Relaxed structures: Cmc21 BaMgF4(010) on Fd-3m ZnGa2O4(100)

3 cells of BaMgF4(010) on 2 of ZnGa2O4(100), with [001] along [011]; the film is strained by +2.1% and −4.5% in the plane and +1.0% along its normal. The learned potential PET-MAD placed the film on the substrate, for up to three pairs of terminations. DFT then relaxed up to 6 Å on each side of the interface, with the rest of the substrate held and the rest of the film rigid, and the same atoms of each slab alone.

The interface (18 Ba, 72 F, 36 Ga, 18 Mg, 72 O and 18 Zn atoms), relaxed in r2SCAN+rVV10:
234
Lattice="5.8848 0 0 0 11.7696 0 0 0 53.76" pbc="T T F"
O 1.43 2.676 6.617
O 4.224 3.878 6.636
O 1.43 8.561 6.617
O 4.224 9.763 6.636
Ga 5.842 3.439 6.98
Ga 5.842 9.323 6.98
Zn 2.922 2.997 7.673
Zn 2.922 8.882 7.673
O 0.058 4.543 8.726
O 0.058 10.428 8.726
O 5.827 1.24 8.775
O 5.827 7.125 8.775
O 2.95 1.308 8.899
Ga 4.431 5.833 8.923
O 2.95 7.192 8.899
Ga 4.431 11.718 8.923
Ga 1.42 0.058 8.977
O 2.896 4.616 8.981
Ga 1.42 5.943 8.977
O 2.896 10.501 8.981
Zn 0.006 2.873 9.903
Zn 0.006 8.758 9.903
O 1.605 0.027 10.911
Ga 2.963 1.48 10.935
O 1.605 5.912 10.911
O 4.273 5.873 10.882
Ga 2.963 7.365 10.935
O 4.273 11.758 10.882
O 1.61 2.937 11.033
O 4.279 2.945 11.029
Ga 2.927 4.418 10.954
O 1.61 8.822 11.033
O 4.279 8.83 11.029
Ga 2.927 10.302 10.954
Zn 5.872 0.001 12.018
Zn 5.872 5.886 12.018
O 2.942 1.605 12.93
O 2.942 4.279 12.93
O 2.942 7.49 12.93
O 2.942 10.164 12.93
Ga 1.471 2.942 13.025
Ga 4.414 2.942 13.025
Ga 1.471 8.827 13.025
Ga 4.414 8.827 13.025
O 0 1.605 13.12
O 0 4.279 13.12
O 0 7.49 13.12
O 0 10.164 13.12
Zn 2.942 0 14.066
Zn 2.942 5.885 14.066
O 1.337 2.942 15.011
O 4.548 2.942 15.011
O 1.337 8.827 15.011
O 4.548 8.827 15.011
Ga 0 1.471 15.106
Ga 0 4.414 15.106
Ga 0 7.356 15.106
Ga 0 10.298 15.106
O 1.337 0 15.201
O 4.548 0 15.201
O 1.337 5.885 15.201
O 4.548 5.885 15.201
Zn 2.942 2.942 16.146
Zn 2.942 8.827 16.146
O 0 1.337 17.091
O 0 4.548 17.091
O 0 7.222 17.091
O 0 10.433 17.091
Ga 1.471 0 17.186
Ga 4.414 0 17.186
Ga 1.471 5.885 17.186
Ga 4.414 5.885 17.186
O 2.942 1.337 17.281
O 2.942 4.548 17.281
O 2.942 7.222 17.281
O 2.942 10.433 17.281
Zn 0 2.942 18.227
Zn 0 8.827 18.227
O 1.605 0 19.172
O 4.279 0 19.172
O 1.605 5.885 19.172
O 4.279 5.885 19.172
Ga 2.942 1.471 19.267
Ga 2.942 4.414 19.267
Ga 2.942 7.356 19.267
Ga 2.942 10.298 19.267
O 1.605 2.942 19.362
O 4.279 2.942 19.362
O 1.605 8.827 19.362
O 4.279 8.827 19.362
Zn 0 5.91 20.279
Zn 0 11.744 20.279
O 2.938 1.6 21.268
Ga 1.478 2.943 21.331
Ga 4.421 2.942 21.302
O 2.938 4.285 21.268
O 2.937 7.486 21.274
O 2.938 10.168 21.274
O 0.032 1.601 21.358
O 0.032 4.284 21.358
O 0.028 7.51 21.406
Ga 1.489 8.827 21.359
Ga 4.4 8.827 21.372
O 0.028 10.144 21.405
Zn 2.951 5.889 22.472
Zn 2.951 11.765 22.473
O 4.609 2.943 23.234
Ga 5.819 1.409 23.288
O 1.22 2.943 23.344
Ga 5.819 4.477 23.288
Ga 5.851 7.339 23.347
Ga 5.851 10.315 23.346
O 4.65 5.919 23.391
O 1.27 8.826 23.406
O 4.562 8.827 23.381
O 4.651 11.735 23.391
O 1.306 0.03 23.705
O 1.308 5.855 23.705
Zn 2.908 2.943 24.294
Zn 2.834 8.826 24.756
O 3.37 1.517 25.389
O 3.372 4.366 25.39
Ga 2.225 0.179 25.489
Ga 2.226 5.704 25.489
O 2.969 7.271 25.752
O 2.966 10.381 25.752
F 0.685 0.651 26.542
F 0.687 5.231 26.544
F 0.304 8.824 27.009
Ba 4.417 2.939 27.336
Ba 4.602 6.907 27.804
Ba 4.603 10.743 27.8
F 3.009 0.911 27.879
F 3.012 4.967 27.883
F 3.112 8.826 28.057
F 1.153 2.94 28.297
Mg 1.326 1.01 28.712
Mg 1.326 4.869 28.712
Mg 1.351 8.825 28.701
F 1.215 6.825 28.853
F 1.214 10.824 28.852
F 5.364 1.088 29.408
F 5.365 4.792 29.409
F 5.431 8.825 29.602
F 2.285 1.112 30.375
F 2.284 4.766 30.376
F 2.281 8.824 30.431
F 4.141 6.83 30.923
F 4.141 10.818 30.924
Mg 4.209 1.01 31.119
F 4.2 2.939 31.089
Mg 4.209 4.868 31.119
Mg 4.194 8.824 31.141
Ba 1.467 6.859 32.064
Ba 1.467 10.789 32.065
Ba 1.484 2.939 32.168
F 5.717 0.977 32.379
F 5.717 4.9 32.379
F 5.717 8.823 32.379
F 3.045 0.979 32.764
F 3.045 4.902 32.764
F 3.045 8.825 32.764
F 0.104 2.937 34.316
F 0.104 6.86 34.316
F 0.104 10.783 34.316
F 2.776 2.937 34.703
F 2.776 6.86 34.703
F 2.776 10.783 34.703
Ba 4.401 0.976 35.037
Ba 4.401 4.899 35.037
Ba 4.401 8.822 35.037
Mg 1.262 2.938 35.895
Mg 1.262 6.861 35.895
Mg 1.262 10.784 35.895
F 1.209 0.976 36.028
F 1.209 4.899 36.028
F 1.209 8.822 36.028
F 5.36 2.94 36.813
F 5.36 6.864 36.813
F 5.36 10.787 36.813
F 2.417 2.939 37.464
F 2.417 6.862 37.464
F 2.417 10.785 37.464
F 4.152 0.978 38.249
F 4.152 4.901 38.249
F 4.152 8.824 38.249
Mg 4.204 2.94 38.383
Mg 4.204 6.863 38.383
Mg 4.204 10.787 38.383
Ba 1.458 0.978 39.239
Ba 1.458 4.901 39.239
Ba 1.458 8.825 39.239
F 5.717 2.938 39.576
F 5.717 6.861 39.576
F 5.717 10.784 39.576
F 3.045 2.94 39.961
F 3.045 6.864 39.961
F 3.045 10.787 39.961
F 0.104 0.976 41.513
F 0.104 4.899 41.513
F 0.104 8.822 41.513
F 2.776 0.976 41.899
F 2.776 4.899 41.899
F 2.776 8.822 41.899
Ba 4.401 2.938 42.234
Ba 4.401 6.861 42.234
Ba 4.401 10.784 42.234
Mg 1.265 0.976 43.087
Mg 1.265 4.899 43.087
Mg 1.265 8.822 43.087
F 1.205 2.937 43.242
F 1.205 6.861 43.242
F 1.205 10.784 43.242
F 5.394 0.976 44.065
F 5.394 4.9 44.065
F 5.394 8.823 44.065
F 2.494 0.974 44.599
F 2.494 4.897 44.599
F 2.494 8.82 44.599
F 4.175 2.938 45.504
F 4.175 6.862 45.504
F 4.175 10.785 45.504
Mg 4.231 0.977 45.701
Mg 4.231 4.9 45.701
Mg 4.231 8.823 45.701
Ba 1.46 2.938 46.26
Ba 1.46 6.861 46.26
Ba 1.46 10.784 46.26
F 5.804 0.976 46.797
F 5.804 4.899 46.797
F 5.804 8.822 46.797
F 2.909 0.978 47.138
F 2.909 4.902 47.138
F 2.909 8.825 47.138

The strained slab of Cmc21 BaMgF4(010) alone (18 Ba, 72 F and 18 Mg atoms), relaxed in r2SCAN+rVV10:
108
Lattice="5.8848 0 0 0 11.7696 0 0 0 33.6" pbc="T T F"
F 5.836 0.977 6.806
F 5.835 4.899 6.805
F 5.836 8.824 6.805
F 2.855 0.977 7.13
F 2.855 4.9 7.13
F 2.855 8.823 7.131
Ba 4.387 2.938 7.685
Ba 4.387 6.861 7.684
Ba 4.387 10.785 7.685
Mg 1.28 0.976 8.225
Mg 1.28 4.899 8.225
Mg 1.28 8.823 8.225
F 1.236 2.938 8.437
F 1.236 6.861 8.435
F 1.237 10.784 8.438
F 5.447 0.976 9.35
F 5.446 4.9 9.349
F 5.446 8.823 9.349
F 2.461 0.977 9.861
F 2.46 4.9 9.861
F 2.459 8.822 9.862
F 4.149 2.938 10.688
F 4.148 6.861 10.688
F 4.147 10.784 10.688
Mg 4.207 0.976 10.856
Mg 4.207 4.899 10.856
Mg 4.207 8.822 10.856
Ba 1.448 2.938 11.665
Ba 1.449 6.861 11.667
Ba 1.448 10.784 11.664
F 5.716 0.975 12.04
F 5.716 4.899 12.04
F 5.716 8.822 12.04
F 3.044 0.978 12.425
F 3.044 4.901 12.425
F 3.044 8.824 12.425
F 0.103 2.936 13.977
F 0.103 6.859 13.977
F 0.103 10.782 13.977
F 2.775 2.936 14.363
F 2.775 6.859 14.363
F 2.775 10.782 14.363
Ba 4.401 0.975 14.698
Ba 4.401 4.898 14.698
Ba 4.401 8.821 14.698
Mg 1.261 2.937 15.555
Mg 1.261 6.86 15.555
Mg 1.261 10.783 15.555
F 1.208 0.975 15.688
F 1.208 4.898 15.688
F 1.208 8.821 15.688
F 5.359 2.939 16.474
F 5.359 6.862 16.474
F 5.359 10.785 16.474
F 2.416 2.938 17.125
F 2.416 6.861 17.125
F 2.416 10.784 17.125
F 4.151 0.977 17.909
F 4.151 4.9 17.909
F 4.151 8.823 17.909
Mg 4.203 2.939 18.043
Mg 4.203 6.862 18.043
Mg 4.203 10.785 18.043
Ba 1.457 0.977 18.899
Ba 1.457 4.9 18.899
Ba 1.457 8.823 18.899
F 5.716 2.937 19.236
F 5.716 6.86 19.236
F 5.716 10.783 19.236
F 3.044 2.939 19.621
F 3.044 6.862 19.621
F 3.044 10.786 19.621
F 0.103 0.974 21.174
F 0.103 4.897 21.174
F 0.103 8.82 21.174
F 2.775 0.974 21.56
F 2.775 4.897 21.56
F 2.775 8.82 21.56
Ba 4.401 2.936 21.895
Ba 4.401 6.86 21.895
Ba 4.401 10.783 21.895
Mg 1.264 0.975 22.747
Mg 1.264 4.898 22.747
Mg 1.264 8.821 22.747
F 1.204 2.936 22.903
F 1.204 6.859 22.903
F 1.204 10.783 22.903
F 5.393 0.975 23.725
F 5.393 4.898 23.725
F 5.393 8.822 23.725
F 2.493 0.972 24.259
F 2.493 4.895 24.259
F 2.493 8.819 24.259
F 4.174 2.937 25.164
F 4.174 6.86 25.164
F 4.174 10.784 25.164
Mg 4.23 0.975 25.362
Mg 4.23 4.899 25.362
Mg 4.23 8.822 25.362
Ba 1.459 2.937 25.921
Ba 1.459 6.86 25.921
Ba 1.459 10.783 25.921
F 5.803 0.974 26.457
F 5.803 4.897 26.457
F 5.803 8.821 26.457
F 2.908 0.977 26.799
F 2.908 4.9 26.799
F 2.908 8.823 26.799

The interface (18 Ba, 72 F, 36 Ga, 18 Mg, 72 O and 18 Zn atoms), relaxed in r2SCAN+rVV10:
234
Lattice="5.8848 0 0 0 11.7696 0 0 0 53.76" pbc="T T F"
O 1.332 3.342 6.596
O 1.332 9.227 6.596
O 4.409 5.254 6.984
O 4.409 11.139 6.984
Ga 5.814 4.226 7.068
Ga 5.814 10.111 7.068
Zn 2.412 2.984 8.063
Zn 2.412 8.868 8.063
Ga 4.343 5.882 8.785
Ga 4.343 11.767 8.785
O 5.83 1.241 8.913
O 5.83 7.126 8.913
O 2.846 1.336 9.002
O 0.041 4.487 9
O 2.846 7.221 9.002
O 0.041 10.371 9
O 2.821 4.586 9.139
O 2.821 10.471 9.139
Ga 1.335 0.024 9.229
Ga 1.335 5.909 9.229
Zn 5.871 2.815 10.066
Zn 5.871 8.7 10.066
O 4.246 0.009 10.945
O 4.246 5.894 10.945
O 1.597 0.03 11.107
Ga 2.969 1.47 11.097
Ga 2.954 4.426 11.098
O 1.597 5.915 11.107
Ga 2.969 7.355 11.097
Ga 2.954 10.311 11.098
O 1.618 2.926 11.182
O 4.271 2.94 11.181
O 1.618 8.811 11.182
O 4.271 8.825 11.181
Zn 5.804 0 12.142
Zn 5.804 5.884 12.142
O 2.942 1.605 13.076
O 2.942 4.279 13.076
O 2.942 7.49 13.076
O 2.942 10.164 13.076
Ga 1.471 2.942 13.171
Ga 4.414 2.942 13.171
Ga 1.471 8.827 13.171
Ga 4.414 8.827 13.171
O 0 1.605 13.266
O 0 4.279 13.266
O 0 7.49 13.266
O 0 10.164 13.266
Zn 2.942 0 14.212
Zn 2.942 5.885 14.212
O 1.337 2.942 15.157
O 4.548 2.942 15.157
O 1.337 8.827 15.157
O 4.548 8.827 15.157
O 1.337 0 15.347
O 4.548 0 15.347
Ga 0 1.471 15.252
Ga 0 4.414 15.252
O 1.337 5.885 15.347
O 4.548 5.885 15.347
Ga 0 7.356 15.252
Ga 0 10.298 15.252
Zn 2.942 2.942 16.292
Zn 2.942 8.827 16.292
O 0 1.337 17.238
O 0 4.548 17.238
O 0 7.222 17.238
O 0 10.433 17.238
Ga 1.471 0 17.333
Ga 4.414 0 17.333
Ga 1.471 5.885 17.333
Ga 4.414 5.885 17.333
O 2.942 1.337 17.428
O 2.942 4.548 17.428
O 2.942 7.222 17.428
O 2.942 10.433 17.428
Zn 0 2.942 18.373
Zn 0 8.827 18.373
O 1.605 0 19.318
O 4.279 0 19.318
O 1.605 5.885 19.318
O 4.279 5.885 19.318
Ga 2.942 1.471 19.413
Ga 2.942 4.414 19.413
Ga 2.942 7.356 19.413
Ga 2.942 10.298 19.413
O 1.605 2.942 19.508
O 4.279 2.942 19.508
O 1.605 8.827 19.508
O 4.279 8.827 19.508
Zn 5.879 5.857 20.45
Zn 0.003 11.66 20.443
O 2.943 1.602 21.408
Ga 1.44 2.97 21.447
O 2.929 4.267 21.391
O 2.96 7.521 21.407
O 2.971 10.162 21.427
O 5.869 1.575 21.455
Ga 4.405 2.944 21.451
O 0.017 7.516 21.52
Ga 1.494 8.849 21.54
Ga 4.435 8.851 21.527
O 5.847 4.245 21.563
O 0.024 10.132 21.699
Zn 2.976 5.889 22.513
Zn 3.081 11.742 22.568
Ga 0.034 1.312 23.32
O 1.231 2.876 23.387
Ga 0.003 7.237 23.407
O 4.543 2.842 23.47
O 4.605 5.888 23.52
Ga 5.764 4.397 23.646
O 1.34 5.809 23.6
O 1.361 8.679 23.57
O 1.456 0.057 23.696
O 4.579 8.74 23.671
O 4.675 11.751 23.715
Ga 0.032 10.231 23.88
Zn 2.884 2.438 24.251
Zn 2.94 8.221 24.765
O 0.139 4.485 25.532
Ga 1.707 5.343 25.518
Ga 1.697 0.046 25.725
O 2.878 6.609 25.743
O 0.537 10.43 25.678
O 2.402 1.695 25.84
F 2.786 4.223 26.82
F 3.305 8.706 26.917
F 3.087 11.404 27.048
Ba 4.579 2.267 27.375
F 0.545 7.943 27.38
F 0.617 0.508 27.544
Ba 4.666 6.136 27.583
Ba 5.152 10.048 28.038
F 0.249 4.087 28.068
Mg 2.106 8.138 28.505
F 2.176 6.151 28.649
Mg 2.013 4.161 28.735
Mg 2.144 0.26 28.762
F 2.328 2.208 28.815
F 1.959 10.075 28.974
F 3.871 4.221 29.434
F 3.994 0.286 29.45
F 3.883 8.084 29.472
F 0.911 8.063 30.161
F 0.966 0.316 30.286
F 1.104 4.203 30.425
F 5.062 2.249 31.04
F 5.055 6.137 31.023
F 5.075 10.078 30.962
Mg 5.022 0.31 31.141
Mg 5.019 4.19 31.085
Mg 5.013 8.08 31.115
Ba 1.866 6.155 32.042
Ba 1.857 10.065 32.016
Ba 1.861 2.249 32.079
F 3.503 0.271 32.343
F 3.503 4.194 32.343
F 3.503 8.117 32.343
F 0.29 0.273 32.728
F 0.29 4.196 32.728
F 0.29 8.119 32.728
F 3.231 2.231 34.281
F 3.231 6.154 34.281
F 3.231 10.077 34.281
F 0.559 2.231 34.667
F 0.559 6.154 34.667
F 0.559 10.077 34.667
Ba 4.818 0.27 35.002
Ba 4.818 4.193 35.002
Ba 4.818 8.117 35.002
Mg 2.073 2.232 35.859
Mg 2.073 6.155 35.859
Mg 2.073 10.078 35.859
F 2.126 0.27 35.992
F 2.126 4.193 35.992
F 2.126 8.116 35.992
F 3.86 2.234 36.777
F 3.86 6.158 36.777
F 3.86 10.081 36.777
F 0.918 2.233 37.428
F 0.918 6.156 37.428
F 0.918 10.079 37.428
F 5.068 0.272 38.213
F 5.068 4.195 38.213
F 5.068 8.118 38.213
Mg 5.016 2.234 38.347
Mg 5.016 6.157 38.347
Mg 5.016 10.08 38.347
Ba 1.877 0.272 39.203
Ba 1.877 4.195 39.203
Ba 1.877 8.119 39.203
F 3.503 2.232 39.54
F 3.503 6.155 39.54
F 3.503 10.079 39.54
F 0.29 2.234 39.925
F 0.29 6.158 39.925
F 0.29 10.081 39.925
F 3.231 0.27 41.477
F 3.231 4.193 41.477
F 3.231 8.116 41.477
F 0.559 0.269 41.863
F 0.559 4.193 41.863
F 0.559 8.116 41.863
Ba 4.818 2.232 42.198
Ba 4.818 6.155 42.198
Ba 4.818 10.078 42.198
Mg 2.07 0.27 43.051
Mg 2.07 4.193 43.051
Mg 2.07 8.116 43.051
F 2.13 2.231 43.206
F 2.13 6.155 43.206
F 2.13 10.078 43.206
F 3.826 0.27 44.029
F 3.826 4.194 44.029
F 3.826 8.117 44.029
F 0.841 0.268 44.563
F 0.841 4.191 44.563
F 0.841 8.114 44.563
F 5.045 2.232 45.468
F 5.045 6.156 45.468
F 5.045 10.079 45.468
Mg 4.989 0.271 45.666
Mg 4.989 4.194 45.666
Mg 4.989 8.117 45.666
Ba 1.875 2.232 46.224
Ba 1.875 6.155 46.224
Ba 1.875 10.078 46.224
F 3.416 0.27 46.761
F 3.416 4.193 46.761
F 3.416 8.116 46.761
F 0.426 0.272 47.102
F 0.426 4.196 47.102
F 0.426 8.119 47.102
